Relaxed structures: C2/m TaSb2(001) on P6322 BaAl2O4(0001)

5 cells of TaSb2(001) on 4 of BaAl2O4(0001), with [1-50] along [11-20]; the film is strained by +1.2% and −2.2% in the plane and +0.2% along its normal. The learned potential PET-MAD placed the film on the substrate, for up to three pairs of terminations. DFT then relaxed up to 6 Å on each side of the interface, with the rest of the substrate held and the rest of the film rigid, and the same atoms of each slab alone.

The interface (40 Al, 20 Ba, 80 O, 40 Sb and 20 Ta atoms), relaxed in r2SCAN+rVV10:
200
Lattice="10.3668 0 0 -5.1834 8.9779 0 0 0 48" pbc="T T F"
O 2.599 1.495 6.511
O 7.783 1.495 6.511
O 0.008 5.984 6.511
O 5.191 5.984 6.511
Ba 5.179 -0.001 6.77
Ba 10.362 -0.001 6.77
Ba 2.587 4.488 6.77
Ba 7.77 4.488 6.77
Al 2.592 1.497 8.241
Al 7.775 1.497 8.241
Al 0 5.986 8.241
Al 5.183 5.986 8.241
O 3.359 0.008 8.826
O 8.542 0.008 8.826
O 0.914 1.577 8.817
O 6.098 1.577 8.817
O 3.496 2.909 8.823
O 8.68 2.909 8.823
O 0.767 4.497 8.826
O 5.95 4.497 8.826
O -1.678 6.066 8.817
O 3.506 6.066 8.817
O 0.904 7.398 8.823
O 6.088 7.398 8.823
Al -0.001 2.993 9.3
Al 5.182 2.993 9.3
Al -2.593 7.482 9.3
Al 2.591 7.482 9.3
Ba -0.001 0.001 11.04
Ba 5.183 0.001 11.04
O 0 2.989 11.041
O 5.184 2.989 11.041
Ba -2.593 4.49 11.04
Ba 2.591 4.49 11.04
O -2.591 7.478 11.041
O 2.592 7.478 11.041
Al 0 2.993 12.782
Al 5.183 2.993 12.782
Al -2.592 7.482 12.782
Al 2.592 7.482 12.782
O 1.823 0 13.259
O 7.006 0 13.259
O -0.911 1.579 13.259
O 4.272 1.579 13.259
O 1.68 2.91 13.259
O 6.864 2.91 13.259
O -0.769 4.489 13.259
O 4.415 4.489 13.259
O -3.503 6.068 13.259
O 1.68 6.068 13.259
O -0.911 7.399 13.259
O 4.272 7.399 13.259
Al 2.592 1.496 13.737
Al 7.775 1.496 13.737
Al 0 5.985 13.737
Al 5.183 5.985 13.737
Ba 0 0 15.476
Ba 5.183 0 15.476
O 2.592 1.496 15.476
O 7.775 1.496 15.476
Ba -2.592 4.489 15.476
Ba 2.592 4.489 15.476
O 0 5.985 15.476
O 5.183 5.985 15.476
Al 2.592 1.496 17.215
Al 7.775 1.496 17.215
Al 0 5.985 17.215
Al 5.183 5.985 17.215
O 3.361 0 17.692
O 8.544 0 17.692
O 0.911 1.579 17.692
O 6.095 1.579 17.692
O -1.68 2.91 17.692
O 3.503 2.91 17.692
O 0.769 4.489 17.692
O 5.952 4.489 17.692
O -1.68 6.068 17.692
O 3.503 6.068 17.692
O -4.272 7.399 17.692
O 0.911 7.399 17.692
Al 0 2.993 18.17
Al 5.183 2.993 18.17
Al -2.592 7.482 18.17
Al 2.592 7.482 18.17
Ba 0 0 19.909
Ba 5.183 0 19.909
O 0 2.993 19.909
O 5.183 2.993 19.909
Ba -2.592 4.489 19.909
Ba 2.592 4.489 19.909
O -2.592 7.482 19.909
O 2.592 7.482 19.909
Al 0 2.993 21.648
Al 5.183 2.993 21.648
Al -2.592 7.482 21.648
Al 2.592 7.482 21.648
O 1.823 0 22.126
O 7.006 0 22.126
O -0.911 1.579 22.126
O 4.272 1.579 22.126
O 1.68 2.91 22.126
O 6.864 2.91 22.126
O -0.769 4.489 22.126
O 4.415 4.489 22.126
O -3.503 6.068 22.126
O 1.68 6.068 22.126
O -0.911 7.399 22.126
O 4.272 7.399 22.126
Al 2.598 1.458 22.616
Al 0.01 5.971 22.598
Al 5.17 6.001 22.62
Al 7.782 1.522 22.662
Ba 0.04 0.055 24.297
Ba 5.21 0.195 24.312
O 2.659 1.026 24.317
Ba -2.476 4.545 24.29
Ba 2.541 4.486 24.284
O 0.106 5.598 24.297
O 7.779 1.732 24.445
O 4.988 6.207 24.359
O 3.84 2.757 25.938
Al 0.102 6.185 25.93
O 1.234 7.508 25.909
Al 2.593 1.553 25.985
O 0.988 2.197 25.989
Al 5.184 5.924 26.044
O -1.601 6.53 26.044
O 6.002 4.42 26.134
Al 7.964 1.641 26.223
O 8.72 0.078 26.393
O 0.951 4.91 26.807
O 6.04 7.22 26.849
O -1.521 3.055 26.905
Al 5.232 3.083 26.9
Al 2.653 7.646 26.872
O 2.91 0.17 27.029
O 6.335 1.669 26.956
O 3.741 6.24 27.033
Al 0.279 3.267 27.131
Al -2.605 7.401 27.125
Ta 4.963 7.201 28.766
Ta 1.431 5.167 28.955
Ta 5.844 1.716 29.094
Ta -1.435 3.517 29.112
Ta -2.493 8.951 29.203
Sb 3.145 2.752 29.319
Sb 0.059 0.964 29.406
Sb 6.292 4.54 29.372
Sb -1.059 6.346 29.403
Sb 2.098 8.085 29.405
Sb 3.585 5.6 30.905
Sb 7.741 1.983 31.149
Sb -3.703 7.369 31.149
Sb 4.65 0.193 31.173
Sb 0.468 3.804 31.192
Ta 1.975 1.262 31.625
Ta 5.055 3.046 31.557
Ta -2.239 4.808 31.641
Ta 0.936 6.59 31.589
Ta 4.045 8.387 31.597
Sb -0.077 1.139 33.64
Sb 3.033 2.934 33.64
Sb 6.143 4.73 33.64
Sb -1.114 6.526 33.64
Sb 1.996 8.321 33.64
Sb 5.827 1.724 34.111
Sb -1.43 3.519 34.111
Sb 1.68 5.315 34.111
Sb 4.79 7.11 34.111
Sb -2.466 8.906 34.111
Ta 3.809 1.619 36.111
Ta 6.919 3.415 36.111
Ta -0.338 5.211 36.111
Ta 2.773 7.006 36.111
Ta -4.484 8.802 36.111
Sb 8.37 0.87 36.679
Sb 1.113 2.666 36.679
Sb 4.223 4.461 36.679
Sb -3.033 6.257 36.679
Sb 0.077 8.052 36.679
Sb 2.592 0.129 38.319
Sb 5.702 1.924 38.319
Sb -1.555 3.72 38.319
Sb 1.555 5.515 38.319
Sb 4.665 7.311 38.319
Ta -0.086 1.166 38.839
Ta 3.024 2.961 38.839
Ta 6.134 4.757 38.839
Ta -1.123 6.553 38.839
Ta 1.987 8.348 38.839
Sb 8.239 1.116 40.866
Sb 0.982 2.912 40.866
Sb 4.092 4.707 40.866
Sb -3.164 6.503 40.866
Sb -0.054 8.298 40.866
Sb 0.537 0.098 41.507
Sb 3.647 1.894 41.507
Sb 6.757 3.689 41.507
Sb -0.5 5.485 41.507
Sb 2.61 7.28 41.507

The strained slab of C2/m TaSb2(001) alone (40 Sb and 20 Ta atoms), relaxed in r2SCAN+rVV10:
60
Lattice="10.3668 0 0 -5.1834 8.9779 0 0 0 25.6" pbc="T T F"
Sb -0.055 1.077 6.561
Sb 3.055 2.873 6.561
Sb 6.165 4.668 6.56
Sb -1.091 6.464 6.561
Sb 2.019 8.26 6.56
Ta 2.582 0.104 6.676
Ta 5.693 1.899 6.676
Ta -1.564 3.695 6.676
Ta 1.546 5.491 6.676
Ta 4.656 7.286 6.676
Sb 4.599 0.205 8.583
Sb 7.709 2 8.583
Sb 0.453 3.796 8.582
Sb 3.563 5.591 8.583
Sb -3.694 7.387 8.583
Ta 1.921 1.252 9.003
Ta 5.03 3.048 9.003
Ta -2.226 4.843 9.003
Ta 0.884 6.639 9.003
Ta 3.994 8.434 9.003
Sb -0.101 1.153 11.075
Sb 3.009 2.948 11.075
Sb 6.119 4.744 11.075
Sb -1.138 6.539 11.075
Sb 1.972 8.335 11.075
Sb 5.803 1.737 11.546
Sb -1.454 3.533 11.546
Sb 1.656 5.329 11.546
Sb 4.766 7.124 11.546
Sb -2.491 8.92 11.546
Ta 3.785 1.633 13.546
Ta 6.895 3.429 13.546
Ta -0.362 5.224 13.546
Ta 2.748 7.02 13.546
Ta -4.508 8.816 13.546
Sb 8.346 0.884 14.114
Sb 1.089 2.679 14.114
Sb 4.199 4.475 14.114
Sb -3.058 6.271 14.114
Sb 0.052 8.066 14.114
Sb 2.568 0.142 15.753
Sb 5.678 1.938 15.753
Sb -1.579 3.733 15.753
Sb 1.531 5.529 15.753
Sb 4.641 7.324 15.753
Ta -0.11 1.18 16.274
Ta 3 2.975 16.274
Ta 6.11 4.771 16.274
Ta -1.147 6.566 16.274
Ta 1.963 8.362 16.274
Sb 8.215 1.13 18.301
Sb 0.958 2.925 18.301
Sb 4.068 4.721 18.301
Sb -3.189 6.517 18.301
Sb -0.079 8.312 18.301
Sb 0.512 0.112 18.942
Sb 3.623 1.907 18.942
Sb 6.732 3.703 18.942
Sb -0.524 5.498 18.942
Sb 2.586 7.294 18.942

The interface (40 Al, 20 Ba, 80 O, 40 Sb and 20 Ta atoms), relaxed in r2SCAN+rVV10:
200
Lattice="10.3668 0 0 -5.1834 8.9779 0 0 0 48" pbc="T T F"
Al 2.585 1.495 6.564
Al 7.768 1.495 6.564
Al -0.007 5.984 6.564
Al 5.177 5.984 6.564
O 3.333 0.004 6.782
O 8.517 0.004 6.782
O 0.919 1.592 6.775
O 6.102 1.592 6.775
O 3.5 2.888 6.794
O 8.683 2.888 6.794
O 0.742 4.493 6.782
O 5.925 4.493 6.782
O -1.673 6.081 6.775
O 3.511 6.081 6.775
O 0.908 7.376 6.794
O 6.091 7.376 6.794
Al -0.005 2.991 7.215
Al 5.178 2.991 7.215
Al -2.597 7.48 7.215
Al 2.587 7.48 7.215
Ba 5.179 -0.001 8.948
Ba 10.362 -0.001 8.948
Ba 2.587 4.488 8.948
Ba 7.771 4.488 8.948
O 0.004 2.99 8.964
O 5.188 2.99 8.964
O -2.587 7.479 8.964
O 2.596 7.479 8.964
Al 0 2.993 10.703
Al 5.183 2.993 10.703
Al -2.592 7.482 10.703
Al 2.592 7.482 10.703
O 1.823 0 11.18
O 7.006 0 11.18
O -0.911 1.579 11.18
O 4.272 1.579 11.18
O 1.68 2.91 11.18
O 6.864 2.91 11.18
O -0.769 4.489 11.18
O 4.415 4.489 11.18
O -3.503 6.068 11.18
O 1.68 6.068 11.18
O -0.911 7.399 11.18
O 4.272 7.399 11.18
Al 2.592 1.496 11.658
Al 7.775 1.496 11.658
Al 0 5.985 11.658
Al 5.183 5.985 11.658
Ba 0 0 13.397
Ba 5.183 0 13.397
O 2.592 1.496 13.397
O 7.775 1.496 13.397
Ba -2.592 4.489 13.397
Ba 2.592 4.489 13.397
O 0 5.985 13.397
O 5.183 5.985 13.397
Al 2.592 1.496 15.136
Al 7.775 1.496 15.136
Al 0 5.985 15.136
Al 5.183 5.985 15.136
O 3.361 0 15.614
O 8.544 0 15.614
O 0.911 1.579 15.614
O 6.095 1.579 15.614
O -1.68 2.91 15.614
O 3.503 2.91 15.614
O 0.769 4.489 15.614
O 5.952 4.489 15.614
O -1.68 6.068 15.614
O 3.503 6.068 15.614
O -4.272 7.399 15.614
O 0.911 7.399 15.614
Al 0 2.993 16.091
Al 5.183 2.993 16.091
Al -2.592 7.482 16.091
Al 2.592 7.482 16.091
Ba 0 0 17.83
Ba 5.183 0 17.83
O 0 2.993 17.83
O 5.183 2.993 17.83
Ba -2.592 4.489 17.83
Ba 2.592 4.489 17.83
O -2.592 7.482 17.83
O 2.592 7.482 17.83
Al 0 2.993 19.57
Al 5.183 2.993 19.57
Al -2.592 7.482 19.57
Al 2.592 7.482 19.57
O 1.823 0 20.047
O 7.006 0 20.047
O -0.911 1.579 20.047
O 4.272 1.579 20.047
O 1.68 2.91 20.047
O 6.864 2.91 20.047
O -0.769 4.489 20.047
O 4.415 4.489 20.047
O -3.503 6.068 20.047
O 1.68 6.068 20.047
O -0.911 7.399 20.047
O 4.272 7.399 20.047
Al 2.592 1.496 20.524
Al 7.775 1.496 20.524
Al 0 5.985 20.524
Al 5.183 5.985 20.524
Ba 0.046 0.014 22.216
O 2.557 1.641 22.241
Ba 7.808 4.425 22.211
Ba 0.016 8.92 22.176
O 7.983 1.443 22.253
Ba 2.596 4.487 22.284
O -0.243 5.882 22.298
O 5.148 6.12 22.273
Al 2.648 1.507 23.966
Al 7.799 1.454 23.981
Al 5.312 6.018 24.017
O 6.065 1.607 24.134
Al -0.045 5.929 24.065
O 1.082 7.258 24.147
O -1.72 8.953 24.183
O 6.082 4.484 24.251
O 0.969 1.515 24.47
O 3.583 2.913 24.476
O 0.639 4.375 24.548
O 8.681 2.821 24.601
O -4.058 7.34 24.578
O 3.686 6.08 24.663
O 3.222 8.942 24.662
Al 5.307 3.039 24.776
Al 2.568 7.357 25.014
Al -0.012 2.817 25.096
O -1.45 6.276 25.064
Al -2.454 7.712 25.173
Ba 5.365 0.086 26.205
O 5.687 2.914 26.488
Ba 2.461 4.358 26.527
Ba 5.176 8.729 26.493
O 2.08 7.221 26.742
O -2.428 8.618 26.761
O 0.012 2.578 26.881
Ba -2.329 4.365 26.888
Ta 5.094 3.003 28.288
Ta 2.896 0.59 28.58
Ta 1.964 7.194 28.72
Ta 0.453 2.148 28.846
Ta 4.442 5.734 29.184
Sb 6.254 0.91 29.383
Sb 0.048 5.059 29.386
Sb -3.191 6.794 29.368
Sb 4.229 8.621 29.613
Sb 2.863 3.283 29.689
Sb -0.438 7.806 30.934
Sb 8.842 2.462 30.959
Sb 5.85 4.092 30.997
Sb 1.634 0.651 31.153
Sb 2.62 6.027 31.29
Ta 4.288 1.638 31.581
Ta -1.942 5.251 31.553
Ta 5.35 6.98 31.627
Ta 1.069 3.465 31.683
Ta 2.224 8.792 31.666
Sb 6.284 1.54 33.626
Sb 3.174 3.336 33.626
Sb 0.064 5.131 33.626
Sb -3.046 6.927 33.626
Sb 4.21 8.722 33.626
Sb 3.522 0.31 34.097
Sb 0.412 2.106 34.097
Sb 7.669 3.902 34.097
Sb 4.559 5.697 34.097
Sb 1.449 7.493 34.097
Ta 5.533 0.21 36.098
Ta 2.423 2.006 36.098
Ta -0.687 3.801 36.098
Ta 6.57 5.597 36.098
Ta 3.46 7.393 36.098
Sb 8.201 1.272 36.665
Sb 5.091 3.068 36.665
Sb 1.981 4.864 36.665
Sb -1.129 6.659 36.665
Sb -4.239 8.455 36.665
Sb 3.633 0.519 38.305
Sb 0.523 2.315 38.305
Sb 7.78 4.11 38.305
Sb 4.67 5.906 38.305
Sb 1.56 7.701 38.305
Ta 6.303 1.562 38.825
Ta 3.193 3.357 38.825
Ta 0.083 5.153 38.825
Ta -3.027 6.948 38.825
Ta 4.229 8.744 38.825
Sb 8.349 1.509 40.853
Sb 5.239 3.305 40.853
Sb 2.129 5.1 40.853
Sb -0.981 6.896 40.853
Sb -4.091 8.691 40.853
Sb 5.689 0.488 41.493
Sb 2.579 2.284 41.493
Sb -0.531 4.079 41.493
Sb 6.726 5.875 41.493
Sb 3.616 7.67 41.493

The interface (40 Al, 20 Ba, 80 O, 40 Sb and 20 Ta atoms), relaxed in r2SCAN+rVV10:
200
Lattice="10.3668 0 0 -5.1834 8.9779 0 0 0 50.4" pbc="T T F"
Al 2.585 1.495 7.298
Al 7.768 1.495 7.298
Al -0.007 5.984 7.298
Al 5.177 5.984 7.298
O 3.333 0.004 7.516
O 8.517 0.004 7.516
O 0.919 1.592 7.509
O 6.102 1.592 7.509
O 3.5 2.888 7.529
O 8.683 2.888 7.529
O 0.742 4.493 7.516
O 5.925 4.493 7.516
O -1.673 6.081 7.509
O 3.511 6.081 7.509
O 0.908 7.376 7.529
O 6.091 7.376 7.529
Al -0.005 2.991 7.949
Al 5.178 2.991 7.949
Al -2.597 7.48 7.949
Al 2.587 7.48 7.949
Ba 5.179 -0.001 9.682
Ba 10.362 -0.001 9.682
O 0.004 2.99 9.699
O 5.188 2.99 9.699
Ba 2.587 4.488 9.682
Ba 7.771 4.488 9.682
O -2.587 7.479 9.699
O 2.596 7.479 9.699
Al 0 2.993 11.437
Al 5.183 2.993 11.437
Al -2.592 7.482 11.437
Al 2.592 7.482 11.437
O 1.823 0 11.915
O 7.006 0 11.915
O -0.911 1.579 11.915
O 4.272 1.579 11.915
O 1.68 2.91 11.915
O 6.864 2.91 11.915
O -0.769 4.489 11.915
O 4.415 4.489 11.915
O -3.503 6.068 11.915
O 1.68 6.068 11.915
O -0.911 7.399 11.915
O 4.272 7.399 11.915
Al 2.592 1.496 12.392
Al 7.775 1.496 12.392
Al 0 5.985 12.392
Al 5.183 5.985 12.392
Ba 0 0 14.131
Ba 5.183 0 14.131
O 2.592 1.496 14.131
O 7.775 1.496 14.131
Ba -2.592 4.489 14.131
Ba 2.592 4.489 14.131
O 0 5.985 14.131
O 5.183 5.985 14.131
Al 2.592 1.496 15.87
Al 7.775 1.496 15.87
Al 0 5.985 15.87
Al 5.183 5.985 15.87
O 3.361 0 16.348
O 8.544 0 16.348
O 0.911 1.579 16.348
O 6.095 1.579 16.348
O -1.68 2.91 16.348
O 3.503 2.91 16.348
O 0.769 4.489 16.348
O 5.952 4.489 16.348
O -1.68 6.068 16.348
O 3.503 6.068 16.348
O -4.272 7.399 16.348
O 0.911 7.399 16.348
Al 0 2.993 16.825
Al 5.183 2.993 16.825
Al -2.592 7.482 16.825
Al 2.592 7.482 16.825
Ba 0 0 18.565
Ba 5.183 0 18.565
O 0 2.993 18.565
O 5.183 2.993 18.565
Ba -2.592 4.489 18.565
Ba 2.592 4.489 18.565
O -2.592 7.482 18.565
O 2.592 7.482 18.565
Al 0 2.993 20.304
Al 5.183 2.993 20.304
Al -2.592 7.482 20.304
Al 2.592 7.482 20.304
O 1.823 0 20.781
O 7.006 0 20.781
O -0.911 1.579 20.781
O 4.272 1.579 20.781
O 1.68 2.91 20.781
O 6.864 2.91 20.781
O -0.769 4.489 20.781
O 4.415 4.489 20.781
O -3.503 6.068 20.781
O 1.68 6.068 20.781
O -0.911 7.399 20.781
O 4.272 7.399 20.781
Al 2.592 1.496 21.259
Al 7.775 1.496 21.259
Al 0 5.985 21.259
Al 5.183 5.985 21.259
Ba 5.144 0.038 22.99
O 2.706 1.534 23.036
O 7.717 1.706 22.981
Ba 2.539 4.431 22.975
Ba 7.723 4.488 22.954
O -0.056 5.798 22.994
O 5.29 6 22.986
Ba -5.151 8.96 22.988
Al 7.719 1.506 24.699
Al -0.133 5.926 24.727
Al 5.124 5.951 24.713
Al 2.612 1.47 24.817
O 3.241 8.886 24.835
O 3.378 6.031 24.946
O 0.752 7.403 25.012
O 0.893 1.593 25.11
O 6.055 1.525 25.243
O 5.858 4.463 25.242
O -1.807 6.039 25.227
O 5.942 7.376 25.317
O -1.957 8.879 25.294
O 8.713 2.746 25.43
O 0.649 4.515 25.423
Al 2.447 7.449 25.431
O 3.523 2.803 25.515
Al 0.057 2.925 25.847
Al -2.756 7.402 25.84
Al 5.244 2.955 25.88
Ba 9.823 0.063 27.1
O 2.471 7.483 27.15
Ba 2.69 4.906 27.311
Ba -0.102 8.691 27.264
Ba -2.355 4.4 27.444
O 0.043 2.693 27.617
O 5.706 2.99 27.599
O -2.598 7.272 27.609
Sb 6.204 7.037 29.123
Sb 1.444 2.229 29.194
Sb 5.105 3.66 29.514
Sb 0.193 5.8 29.542
Sb 7.365 0.512 29.569
Ta 1.436 0.253 31.28
Ta 1.351 3.992 31.34
Ta 6.563 5.596 31.411
Ta 1.372 7.43 31.362
Ta 6.518 2.225 31.487
Sb 3.562 2.092 31.821
Sb -1.564 3.907 31.804
Sb 3.596 5.701 31.826
Sb -1.569 7.489 31.788
Sb 8.933 0.304 31.898
Sb 0.67 2.12 33.434
Sb 5.829 0.291 33.48
Sb 0.663 5.699 33.53
Sb 5.873 7.481 33.459
Sb 5.837 3.949 33.599
Ta 2.846 0.306 34.012
Ta 8.039 2.129 34.001
Ta 2.873 3.918 34.019
Ta -2.267 5.7 33.998
Ta 2.871 7.484 34.005
Sb 8.998 0.308 36.03
Sb 3.815 2.104 36.03
Sb -1.368 3.899 36.03
Sb 3.815 5.695 36.03
Sb -1.369 7.49 36.03
Sb 1.369 0.327 36.501
Sb 6.553 2.122 36.501
Sb 1.369 3.918 36.501
Sb 6.553 5.713 36.501
Sb 1.369 7.509 36.501
Ta 7.476 0.32 38.52
Ta 2.293 2.116 38.52
Ta 7.476 3.912 38.52
Ta 2.293 5.707 38.52
Ta -2.891 7.503 38.52
Sb 4.558 0.322 38.974
Sb -0.626 2.118 38.974
Sb 4.558 3.913 38.974
Sb -0.626 5.709 38.974
Sb 4.557 7.505 38.974
Sb 1.513 0.323 40.769
Sb 6.697 2.119 40.769
Sb 1.513 3.914 40.769
Sb 6.697 5.71 40.769
Sb 1.513 7.505 40.769
Ta 9.007 0.322 41.042
Ta 3.824 2.118 41.042
Ta -1.359 3.913 41.042
Ta 3.824 5.709 41.042
Ta -1.359 7.504 41.042
Sb 3.489 0.324 43.142
Sb 8.672 2.119 43.142
Sb 3.489 3.915 43.142
Sb -1.694 5.711 43.142
Sb 3.489 7.506 43.142

The strained slab of C2/m TaSb2(001) alone (40 Sb and 20 Ta atoms), relaxed in r2SCAN+rVV10:
60
Lattice="10.3668 0 0 -5.1834 8.9779 0 0 0 26.88" pbc="T T F"
Sb 7.034 0.305 6.586
Sb 1.865 2.295 6.572
Sb 5.384 3.855 6.646
Sb -3.342 7.348 6.573
Sb 0.193 5.739 6.656
Ta 6.508 2.202 8.549
Ta 1.396 0.323 8.558
Ta 1.253 4.035 8.577
Ta 6.435 5.58 8.56
Ta 1.321 7.4 8.557
Sb 8.843 0.319 8.922
Sb 3.624 2.139 8.958
Sb -1.64 3.913 9.01
Sb 3.547 5.7 9
Sb -1.566 7.473 8.965
Sb 5.779 0.321 10.611
Sb 0.592 2.135 10.645
Sb 5.779 7.479 10.643
Sb 5.797 3.893 10.755
Sb 0.615 5.726 10.765
Ta 2.782 0.317 11.123
Ta 8.005 2.104 11.163
Ta 2.822 3.921 11.163
Ta -2.358 5.699 11.173
Ta 2.828 7.514 11.16
Sb 8.945 0.312 13.186
Sb 3.762 2.108 13.186
Sb -1.421 3.904 13.186
Sb 3.762 5.699 13.186
Sb -1.421 7.495 13.186
Sb 1.316 0.331 13.656
Sb 6.5 2.127 13.656
Sb 1.316 3.922 13.656
Sb 6.5 5.718 13.656
Sb 1.316 7.513 13.656
Ta 7.423 0.325 15.676
Ta 2.24 2.12 15.676
Ta 7.423 3.916 15.676
Ta 2.24 5.712 15.676
Ta -2.944 7.507 15.676
Sb 4.505 0.327 16.13
Sb -0.679 2.122 16.13
Sb 4.505 3.918 16.13
Sb -0.679 5.713 16.13
Sb 4.504 7.509 16.13
Sb 1.46 0.327 17.925
Sb 6.644 2.123 17.925
Sb 1.46 3.918 17.925
Sb 6.644 5.714 17.925
Sb 1.46 7.51 17.925
Ta 8.954 0.326 18.198
Ta 3.771 2.122 18.198
Ta -1.412 3.917 18.198
Ta 3.771 5.713 18.198
Ta -1.412 7.509 18.198
Sb 3.436 0.328 20.298
Sb 8.62 2.124 20.298
Sb 3.436 3.92 20.298
Sb -1.747 5.715 20.298
Sb 3.436 7.511 20.298
